Relaxed structures: P4mm BaTiO3(100) on R-3m AgScO2(01-12)

5 cells of BaTiO3(100) on 4 of AgScO2(01-12), with [02-1] along [4-1-3-1]; the film is strained by +2.0% and +1.0% in the plane and −0.6% along its normal. The learned potential PET-MAD placed the film on the substrate, for up to three pairs of terminations. DFT then relaxed up to 6 Å on each side of the interface, with the rest of the substrate held and the rest of the film rigid, and the same atoms of each slab alone.

The interface (28 Ag, 25 Ba, 131 O, 28 Sc and 25 Ti atoms), relaxed in r2SCAN+rVV10:
237
Lattice="6.3988 6.4604 0 -6.3988 6.4604 0 0 0 50.4" pbc="T T F"
O -3.2 3.623 6.939
O -0.001 3.623 6.939
O 3.198 3.623 6.939
O -0.001 10.083 6.939
Ag -0.001 1.649 7.519
Sc -1.598 4.682 7.529
Sc 1.601 4.682 7.529
Ag -3.2 8.109 7.519
Ag -0.001 8.11 7.519
Ag 3.198 8.11 7.519
Sc -1.598 11.142 7.529
Sc 1.601 11.142 7.529
O -3.199 6.079 7.965
O 0 6.079 7.965
O 3.199 6.079 7.965
O 0 12.54 7.965
O -1.599 4.469 9.543
O 1.6 4.469 9.543
O -1.599 10.929 9.543
O 1.6 10.929 9.543
Sc -3.2 5.757 10.049
Sc 0 5.757 10.049
Sc 3.199 5.757 10.049
Sc 0 12.217 10.049
Ag -1.599 2.486 10.125
Ag 1.601 2.486 10.125
Ag -1.599 8.946 10.125
Ag 1.601 8.946 10.125
O -4.798 6.96 10.66
O -1.599 6.96 10.66
O 1.601 6.96 10.66
O 4.8 6.96 10.66
O -3.199 5.272 12.119
O 0 5.272 12.119
O 3.199 5.272 12.119
O 0 11.732 12.119
Ag -3.199 3.292 12.71
Ag 0 3.292 12.71
Ag 3.199 3.292 12.71
Sc -4.799 6.522 12.71
Sc -1.6 6.522 12.71
Sc 1.6 6.522 12.71
Sc 4.799 6.522 12.71
Ag 0 9.752 12.71
O 0 1.311 13.301
O -3.199 7.772 13.301
O 0 7.772 13.301
O 3.199 7.772 13.301
O -4.799 6.064 14.774
O -1.6 6.064 14.774
O 1.6 6.064 14.774
O 4.799 6.064 14.774
Sc 0 0.854 15.365
Ag -1.6 4.084 15.365
Ag 1.6 4.084 15.365
Sc -3.199 7.314 15.365
Sc 0 7.314 15.365
Sc 3.199 7.314 15.365
Ag -1.6 10.544 15.365
Ag 1.6 10.544 15.365
O -1.6 2.103 15.956
O 1.6 2.103 15.956
O -1.6 8.564 15.956
O 1.6 8.564 15.956
O 0 0.396 17.429
O -3.199 6.856 17.429
O 0 6.856 17.429
O 3.199 6.856 17.429
Sc -1.6 1.646 18.02
Sc 1.6 1.646 18.02
Ag -3.199 4.876 18.02
Ag 0 4.876 18.02
Ag 3.199 4.876 18.02
Sc -1.6 8.106 18.02
Sc 1.6 8.106 18.02
Ag 0 11.336 18.02
O 0 2.896 18.611
O -3.199 9.356 18.611
O 0 9.356 18.611
O 3.199 9.356 18.611
O -4.797 7.622 20.067
O 4.778 7.639 20.064
O -1.569 7.683 20.077
O 1.592 7.665 20.089
Sc -0.021 2.421 20.638
Ag -4.793 5.618 20.637
Ag -1.585 5.67 20.576
Ag 1.594 5.651 20.617
Ag 4.786 5.672 20.66
Sc -3.187 8.909 20.654
Sc 0.02 8.947 20.688
Sc 3.192 8.884 20.703
O 1.594 3.643 21.156
O -1.629 3.686 21.18
O -1.583 10.183 21.311
O 1.632 10.124 21.368
O -0.105 1.968 22.704
O -3.153 8.5 22.676
O -0.003 8.506 22.745
O 3.249 8.455 22.816
Ag -3.217 6.474 22.943
Ag -6.348 6.408 23.09
Ag 0.03 6.497 23.059
Sc 1.503 3.191 23.214
Sc -1.545 3.433 23.265
Ag 3.163 6.378 23.259
O 0.065 4.539 23.444
Sc -1.604 9.727 23.353
Sc 1.651 9.566 23.469
O 3.1 4.344 23.89
O -3.09 4.647 23.915
O 0.106 10.917 23.879
O 1.454 2.562 25.256
O 1.017 8.747 25.433
O -1.533 3.243 25.473
O -1.632 9.929 25.642
Ti -2.608 5.498 25.681
O -2.978 7.15 25.664
Ti 2.804 3.586 25.759
O -0.49 6.231 25.813
Ti 0.103 10.96 25.807
Ti -1.449 1.497 25.928
O 5.895 6.257 25.865
Ti 1.188 6.923 25.936
O 3.294 7.419 25.88
O -4.485 4.887 26.042
O 2.027 5.177 26.119
Ba 0.047 4.277 27.618
Ba -4.912 7.059 27.573
Ba -1.266 8.207 27.633
O -1.173 1.711 27.739
O 2.728 3.065 27.713
O -2.436 5.409 27.715
Ba 2.589 9.491 27.741
O 1.247 7.058 27.776
O -0.02 10.663 27.784
Ba 3.947 5.655 27.899
O -3.096 7.435 29.645
O 0.675 2.336 29.698
Ti 2.699 3.18 29.703
O -1.819 3.558 29.736
O -4.449 4.919 29.684
O 1.991 4.884 29.688
Ti -2.414 5.718 29.664
O -0.604 6.196 29.702
O 5.87 6.193 29.724
O 3.201 7.498 29.717
Ti 0.155 10.923 29.703
Ti -1.115 1.867 29.766
Ti 1.363 7.06 29.758
O 0.719 8.776 29.775
O -1.917 10.104 29.763
O -1.217 1.681 31.679
O 2.622 2.974 31.679
Ba 0.098 4.377 31.682
O -2.497 5.558 31.679
Ba 3.937 5.669 31.682
O 1.342 6.85 31.679
Ba -5.021 6.961 31.682
Ba -1.182 8.254 31.682
Ba 2.657 9.546 31.682
O 0.063 10.726 31.679
Ti -1.145 1.879 33.661
O 0.66 2.336 33.657
Ti 2.694 3.172 33.661
O -1.828 3.573 33.657
O -4.459 4.92 33.657
O 2.011 4.865 33.657
Ti -2.425 5.756 33.661
O -0.619 6.212 33.657
O 5.851 6.158 33.657
Ti 1.414 7.048 33.661
O -3.108 7.45 33.657
O 3.22 7.505 33.657
O 0.732 8.742 33.657
O -1.899 10.089 33.657
Ti 0.134 10.924 33.661
O -1.217 1.681 35.632
O 2.622 2.974 35.632
Ba 0.098 4.377 35.635
O -2.497 5.558 35.632
Ba 3.937 5.669 35.635
O 1.342 6.85 35.632
Ba -5.021 6.961 35.635
Ba -1.182 8.254 35.635
Ba 2.657 9.546 35.635
O 0.063 10.726 35.632
Ti -1.145 1.879 37.614
O 0.66 2.336 37.61
Ti 2.694 3.172 37.614
O -1.828 3.573 37.609
O -4.459 4.92 37.61
O 2.011 4.865 37.609
Ti -2.425 5.756 37.614
O -0.619 6.212 37.61
O 5.851 6.158 37.609
Ti 1.414 7.048 37.614
O -3.108 7.45 37.609
O 3.22 7.505 37.61
O 0.732 8.742 37.609
O -1.899 10.089 37.61
Ti 0.134 10.924 37.614
O -1.221 1.681 39.565
O 2.619 2.973 39.565
Ba 0.1 4.375 39.557
O -2.501 5.557 39.565
Ba 3.94 5.668 39.557
O 1.339 6.849 39.565
Ba -5.019 6.96 39.557
Ba -1.179 8.252 39.557
Ba 2.66 9.544 39.557
O 0.059 10.726 39.565
Ti -1.158 1.848 41.593
O 0.676 2.358 41.577
Ti 2.681 3.14 41.593
O -1.827 3.612 41.579
O -4.443 4.942 41.577
O 2.013 4.904 41.579
Ti -2.438 5.724 41.593
O -0.604 6.234 41.577
O 5.852 6.196 41.579
Ti 1.401 7.016 41.593
O -3.106 7.488 41.579
O 3.235 7.526 41.577
O 0.733 8.781 41.579
O -1.884 10.11 41.577
Ti 0.122 10.893 41.593
Ba 0.105 4.388 43.41
Ba 3.944 5.68 43.41
Ba -5.014 6.972 43.41
Ba -1.175 8.264 43.41
Ba 2.664 9.556 43.41
O -1.224 1.675 43.469
O 2.615 2.967 43.469
O -2.504 5.551 43.469
O 1.335 6.844 43.469
O 0.055 10.72 43.469

The strained slab of P4mm BaTiO3(100) alone (25 Ba, 75 O and 25 Ti atoms), relaxed in r2SCAN+rVV10:
125
Lattice="6.3988 6.4604 0 -6.3988 6.4604 0 0 0 30.72" pbc="T T F"
O 0.624 2.287 6.516
O -1.842 3.526 6.525
O 1.997 4.818 6.525
O -4.495 4.871 6.516
O 5.837 6.11 6.525
O -0.656 6.164 6.516
O -3.122 7.402 6.525
O 3.183 7.456 6.516
O 0.718 8.694 6.525
O -1.936 10.04 6.516
Ti -1.137 1.877 6.63
Ti 2.702 3.169 6.63
Ti -2.417 5.753 6.63
Ti 1.423 7.045 6.63
Ti 0.143 10.921 6.63
Ba 0.101 4.37 8.398
Ba 3.94 5.662 8.398
Ba -5.018 6.954 8.398
Ba -1.179 8.246 8.398
Ba 2.661 9.538 8.398
O -1.22 1.689 8.49
O 2.62 2.981 8.49
O -2.499 5.565 8.49
O 1.34 6.857 8.49
O 0.06 10.733 8.49
Ti -1.133 1.891 10.479
O 0.659 2.343 10.462
Ti 2.706 3.183 10.479
O -1.824 3.59 10.463
O -4.459 4.927 10.462
O 2.015 4.882 10.463
Ti -2.413 5.767 10.479
O -0.62 6.22 10.462
O 5.854 6.174 10.463
Ti 1.426 7.059 10.479
O -3.104 7.466 10.463
O 3.219 7.512 10.462
O 0.735 8.758 10.463
O -1.9 10.096 10.462
Ti 0.147 10.935 10.479
O -1.213 1.691 12.425
O 2.626 2.983 12.425
Ba 0.102 4.387 12.427
O -2.493 5.567 12.425
Ba 3.941 5.679 12.427
O 1.347 6.859 12.425
Ba -5.017 6.971 12.427
Ba -1.178 8.263 12.427
Ba 2.661 9.555 12.427
O 0.067 10.736 12.425
Ti -1.141 1.889 14.406
O 0.664 2.346 14.402
Ti 2.698 3.181 14.406
O -1.824 3.583 14.402
O -4.455 4.93 14.402
O 2.015 4.875 14.402
Ti -2.421 5.765 14.406
O -0.615 6.222 14.402
O 5.855 6.167 14.402
Ti 1.418 7.058 14.406
O -3.104 7.459 14.402
O 3.224 7.514 14.402
O 0.736 8.751 14.402
O -1.895 10.098 14.402
Ti 0.139 10.934 14.406
O -1.213 1.691 16.377
O 2.626 2.983 16.377
Ba 0.102 4.387 16.38
O -2.493 5.567 16.377
Ba 3.941 5.679 16.38
O 1.347 6.859 16.377
Ba -5.017 6.971 16.38
Ba -1.178 8.263 16.38
Ba 2.661 9.555 16.38
O 0.067 10.736 16.377
Ti -1.141 1.889 18.359
O 0.664 2.346 18.355
Ti 2.698 3.181 18.359
O -1.824 3.583 18.355
O -4.455 4.93 18.355
O 2.015 4.875 18.355
Ti -2.421 5.765 18.359
O -0.615 6.222 18.355
O 5.855 6.167 18.355
Ti 1.418 7.058 18.359
O -3.104 7.459 18.355
O 3.224 7.514 18.355
O 0.736 8.751 18.355
O -1.895 10.098 18.355
Ti 0.139 10.934 18.359
O -1.217 1.691 20.31
O 2.622 2.983 20.31
Ba 0.104 4.385 20.302
O -2.497 5.567 20.31
Ba 3.944 5.677 20.302
O 1.343 6.859 20.31
Ba -5.015 6.969 20.302
Ba -1.175 8.261 20.302
Ba 2.664 9.553 20.302
O 0.063 10.735 20.31
Ti -1.154 1.858 22.338
O 0.68 2.368 22.322
Ti 2.685 3.15 22.338
O -1.823 3.622 22.324
O 2.017 4.914 22.324
O -4.439 4.952 22.322
Ti -2.434 5.734 22.338
O -0.6 6.244 22.322
O 5.856 6.206 22.324
Ti 1.405 7.026 22.338
O -3.102 7.498 22.324
O 3.239 7.536 22.322
O 0.737 8.79 22.324
O -1.88 10.12 22.322
Ti 0.126 10.902 22.338
O -1.22 1.685 24.214
O 2.619 2.977 24.214
Ba 0.109 4.397 24.155
O -2.5 5.561 24.214
Ba 3.948 5.689 24.155
O 1.339 6.853 24.214
Ba -5.01 6.982 24.155
Ba -1.171 8.274 24.155
Ba 2.668 9.566 24.155
O 0.059 10.729 24.214

The interface (28 Ag, 25 Ba, 131 O, 28 Sc and 25 Ti atoms), relaxed in r2SCAN+rVV10:
237
Lattice="6.3988 6.4604 0 -6.3988 6.4604 0 0 0 50.4" pbc="T T F"
O -3.2 3.623 6.666
O -0.001 3.623 6.666
O 3.198 3.623 6.666
O -0.001 10.083 6.666
Ag -0.001 1.649 7.246
Ag -3.2 8.109 7.246
Ag -0.001 8.11 7.246
Ag 3.198 8.11 7.246
Sc -1.598 4.682 7.256
Sc 1.601 4.682 7.256
Sc -1.598 11.142 7.256
Sc 1.601 11.142 7.256
O -3.199 6.079 7.692
O 0 6.079 7.692
O 3.199 6.079 7.692
O 0 12.54 7.692
O -1.599 4.469 9.27
O 1.6 4.469 9.27
O -1.599 10.929 9.27
O 1.6 10.929 9.27
Sc -3.2 5.757 9.775
Sc 0 5.757 9.775
Sc 3.199 5.757 9.775
Sc 0 12.217 9.775
Ag -1.599 2.486 9.852
Ag 1.601 2.486 9.852
Ag -1.599 8.946 9.852
Ag 1.601 8.946 9.852
O -4.798 6.96 10.387
O -1.599 6.96 10.387
O 1.601 6.96 10.387
O 4.8 6.96 10.387
O -3.199 5.272 11.846
O 0 5.272 11.846
O 3.199 5.272 11.846
O 0 11.732 11.846
Ag -3.199 3.292 12.437
Ag 0 3.292 12.437
Ag 3.199 3.292 12.437
Sc -4.799 6.522 12.437
Sc -1.6 6.522 12.437
Sc 1.6 6.522 12.437
Sc 4.799 6.522 12.437
Ag 0 9.752 12.437
O 0 1.311 13.028
O -3.199 7.772 13.028
O 0 7.772 13.028
O 3.199 7.772 13.028
O -4.799 6.064 14.501
O -1.6 6.064 14.501
O 1.6 6.064 14.501
O 4.799 6.064 14.501
Sc 0 0.854 15.092
Ag -1.6 4.084 15.092
Ag 1.6 4.084 15.092
Sc -3.199 7.314 15.092
Sc 0 7.314 15.092
Sc 3.199 7.314 15.092
Ag -1.6 10.544 15.092
Ag 1.6 10.544 15.092
O -1.6 2.103 15.683
O 1.6 2.103 15.683
O -1.6 8.564 15.683
O 1.6 8.564 15.683
O 0 0.396 17.156
O -3.199 6.856 17.156
O 0 6.856 17.156
O 3.199 6.856 17.156
Sc -1.6 1.646 17.747
Sc 1.6 1.646 17.747
Ag -3.199 4.876 17.747
Ag 0 4.876 17.747
Ag 3.199 4.876 17.747
Sc -1.6 8.106 17.747
Sc 1.6 8.106 17.747
Ag 0 11.336 17.747
O 0 2.896 18.338
O -3.199 9.356 18.338
O 0 9.356 18.338
O 3.199 9.356 18.338
O 4.812 7.625 19.792
O -4.773 7.67 19.816
O -1.605 7.689 19.825
O 1.567 7.667 19.795
Ag -1.621 5.696 20.272
Ag 1.592 5.676 20.28
Sc 3.185 8.838 20.34
Sc 0.022 2.373 20.387
Ag 4.826 5.635 20.373
Ag -4.795 5.691 20.367
Sc -0.048 8.953 20.429
Sc -3.164 8.91 20.489
O -1.603 3.709 20.777
O 1.595 3.715 20.909
O 1.622 10.158 20.897
O -1.612 10.142 21.006
O 3.248 8.549 22.394
O -0.025 2.151 22.488
O 0.042 8.539 22.532
Sc -1.628 3.514 22.746
Ag 3.193 6.527 22.719
O -3.289 8.559 22.651
Ag -0.047 6.506 22.773
Sc 1.583 3.591 22.914
Sc 1.633 9.86 22.887
Ag 0.045 0.129 22.962
Ag -3.203 6.502 23.064
Sc -1.551 9.833 23.393
O -0.1 4.587 23.476
O 3.191 4.646 23.52
O 0.134 11.066 23.504
O -3.196 4.475 23.597
O -1.485 9.504 25.318
O -0.107 0.893 26.042
Ba 3.727 5.871 25.974
Ba -0.095 7.222 26.037
O 2.436 8.614 26.01
Ba 1.252 11.152 26.026
Ba -1.34 3.412 26.067
O 1.211 4.664 26.098
O -2.642 6.087 26.122
Ba -3.877 8.465 26.065
O -0.76 11.792 27.829
Ti -0.067 0.688 27.873
O 3.154 4.031 27.889
O -3.25 4.096 27.948
Ti 1.232 4.546 27.91
Ti -2.591 5.854 27.943
O 1.855 6.684 27.927
O 4.347 7.944 27.928
Ti 2.529 8.436 27.865
O 0.455 9.272 27.863
O 0.572 2.788 27.977
O -0.741 5.336 27.966
O -4.637 6.631 27.96
O -1.983 8.018 27.959
Ti -1.345 9.763 28.099
O -0.127 0.818 29.95
Ba -1.348 3.316 29.949
Ba 3.756 5.961 29.936
Ba -0.033 7.173 29.944
O 2.435 8.603 29.946
O -1.36 9.9 29.92
Ba 1.249 11.098 29.938
O 1.215 4.724 29.963
O -2.662 6.039 29.964
Ba -3.955 8.478 29.953
Ti -0.028 0.651 31.912
O 0.569 2.834 31.908
O -3.27 4.126 31.908
O 3.057 4.071 31.908
Ti 1.252 4.528 31.912
O -0.782 5.363 31.908
Ti -2.588 5.82 31.912
O -4.621 6.655 31.908
O 1.849 6.71 31.908
O 4.337 7.947 31.908
O -1.991 8.002 31.908
Ti 2.531 8.404 31.912
O 0.498 9.239 31.908
Ti -1.308 9.696 31.912
O -0.711 11.878 31.908
O -0.1 0.849 33.883
Ba -1.345 3.322 33.886
O 1.18 4.726 33.883
Ba 3.774 5.906 33.886
O -2.659 6.018 33.883
Ba -0.065 7.198 33.886
Ba -3.904 8.49 33.886
O 2.46 8.602 33.883
O -1.38 9.894 33.883
Ba 1.215 11.074 33.886
Ti -0.028 0.651 35.865
O 0.569 2.834 35.861
O -3.27 4.126 35.861
O 3.057 4.071 35.861
Ti 1.252 4.528 35.865
O -0.782 5.363 35.861
Ti -2.588 5.82 35.865
O -4.621 6.655 35.861
O 1.849 6.71 35.861
O 4.337 7.947 35.861
O -1.991 8.002 35.861
Ti 2.531 8.404 35.865
O 0.498 9.239 35.861
Ti -1.308 9.696 35.865
O -0.711 11.878 35.861
O -0.1 0.849 37.836
Ba -1.345 3.322 37.838
O 1.18 4.726 37.836
Ba 3.774 5.906 37.838
O -2.659 6.018 37.836
Ba -0.065 7.198 37.838
Ba -3.904 8.49 37.838
O 2.46 8.602 37.836
O -1.38 9.894 37.836
Ba 1.215 11.074 37.838
Ti -0.023 0.65 39.784
O 0.57 2.833 39.798
O -3.27 4.125 39.798
O 3.05 4.075 39.8
Ti 1.257 4.526 39.784
O -0.789 5.367 39.8
Ti -2.582 5.818 39.784
O -4.628 6.659 39.8
O 1.849 6.709 39.798
O -1.99 8.001 39.798
O 4.33 7.951 39.8
Ti 2.537 8.402 39.784
O 0.49 9.244 39.8
Ti -1.303 9.695 39.784
O -0.71 11.877 39.798
O -0.107 0.85 41.769
O 1.173 4.727 41.769
O -2.666 6.019 41.769
O 2.453 8.603 41.769
O -1.386 9.895 41.769
Ba -1.345 3.335 41.863
Ba 3.774 5.919 41.863
Ba -0.065 7.211 41.863
Ba -3.904 8.503 41.863
Ba 1.214 11.087 41.863
Ti -0.024 0.662 43.634
Ti 1.256 4.538 43.634
Ti -2.583 5.83 43.634
Ti 2.536 8.414 43.634
Ti -1.304 9.707 43.634
O 0.554 2.889 43.743
O -3.285 4.181 43.743
O 1.834 6.765 43.743
O -2.005 8.057 43.743
O -0.725 11.934 43.743
O 3.016 4.125 43.755
O -0.823 5.417 43.755
O -4.662 6.709 43.755
O 4.296 8.002 43.755
O 0.457 9.294 43.755

The strained slab of P4mm BaTiO3(100) alone (25 Ba, 75 O and 25 Ti atoms), relaxed in r2SCAN+rVV10:
125
Lattice="6.3988 6.4604 0 -6.3988 6.4604 0 0 0 30.72" pbc="T T F"
O -0.102 0.876 6.505
O 1.178 4.752 6.505
O -2.66 6.044 6.505
O 2.458 8.628 6.505
O -1.382 9.92 6.505
Ba -1.341 3.338 6.567
Ba 3.778 5.922 6.567
Ba -0.061 7.214 6.567
Ba -3.9 8.507 6.567
Ba 1.218 11.091 6.567
Ti -0.04 0.705 8.385
O 0.572 2.818 8.402
O -3.268 4.111 8.401
O 3.078 4.074 8.404
Ti 1.239 4.581 8.386
O -0.761 5.367 8.404
Ti -2.6 5.873 8.385
O -4.601 6.659 8.404
O 1.851 6.695 8.401
O -1.988 7.987 8.401
O 4.357 7.951 8.404
Ti 2.519 8.457 8.386
O 0.518 9.243 8.404
Ti -1.32 9.749 8.386
O -0.708 11.863 8.401
O -0.1 0.87 10.405
Ba -1.343 3.349 10.421
O 1.18 4.747 10.405
Ba 3.776 5.933 10.421
O -2.659 6.039 10.405
Ba -0.063 7.226 10.421
Ba -3.902 8.518 10.421
O 2.46 8.623 10.405
O -1.379 9.915 10.405
Ba 1.217 11.102 10.421
Ti -0.026 0.673 12.368
O 0.571 2.855 12.364
O -3.268 4.147 12.364
O 3.059 4.093 12.364
Ti 1.254 4.549 12.368
O -0.78 5.385 12.364
Ti -2.585 5.841 12.368
O -4.619 6.677 12.364
O 1.851 6.732 12.364
O -1.988 8.024 12.364
O 4.339 7.969 12.364
Ti 2.534 8.425 12.368
O 0.5 9.261 12.364
Ti -1.306 9.718 12.368
O -0.708 11.9 12.364
O -0.098 0.871 14.339
Ba -1.342 3.344 14.341
O 1.182 4.747 14.339
Ba 3.777 5.928 14.341
O -2.657 6.039 14.339
Ba -0.063 7.22 14.341
Ba -3.902 8.512 14.341
O 2.462 8.623 14.339
O -1.377 9.916 14.339
Ba 1.217 11.096 14.341
Ti -0.026 0.673 16.32
O 0.571 2.855 16.316
O -3.268 4.147 16.316
O 3.059 4.093 16.317
Ti 1.254 4.549 16.32
O -0.78 5.385 16.317
Ti -2.585 5.841 16.32
O -4.619 6.677 16.317
O 1.851 6.732 16.316
O -1.988 8.024 16.316
O 4.339 7.969 16.317
Ti 2.534 8.425 16.32
O 0.5 9.261 16.317
Ti -1.306 9.718 16.32
O -0.708 11.9 16.316
O -0.098 0.871 18.291
Ba -1.342 3.344 18.294
O 1.182 4.747 18.291
Ba 3.777 5.928 18.294
O -2.657 6.039 18.291
Ba -0.063 7.22 18.294
Ba -3.902 8.512 18.294
O 2.462 8.623 18.291
O -1.377 9.916 18.291
Ba 1.217 11.096 18.294
Ti -0.02 0.672 20.24
Ti 1.259 4.548 20.24
Ti -2.58 5.84 20.24
Ti 2.539 8.424 20.24
Ti -1.3 9.716 20.24
O 0.572 2.854 20.253
O -3.267 4.146 20.253
O 3.052 4.097 20.255
O -0.787 5.389 20.255
O -4.626 6.681 20.255
O 1.852 6.731 20.253
O -1.987 8.023 20.253
O 4.332 7.973 20.255
O 0.493 9.265 20.255
O -0.708 11.899 20.253
O -0.104 0.872 22.224
O 1.175 4.748 22.224
O -2.664 6.04 22.224
O 2.455 8.625 22.224
O -1.384 9.917 22.224
Ba -1.343 3.357 22.318
Ba 3.776 5.941 22.318
Ba -0.063 7.233 22.318
Ba -3.902 8.525 22.318
Ba 1.217 11.109 22.318
Ti -0.022 0.684 24.089
Ti 1.258 4.56 24.089
Ti -2.581 5.852 24.089
Ti 2.538 8.436 24.089
Ti -1.301 9.728 24.089
O 0.557 2.911 24.199
O 3.019 4.147 24.211
O -3.283 4.203 24.199
O -0.821 5.439 24.211
O -4.66 6.731 24.211
O 1.836 6.787 24.199
O 4.298 8.023 24.211
O -2.003 8.079 24.199
O 0.459 9.315 24.211
O -0.723 11.955 24.199
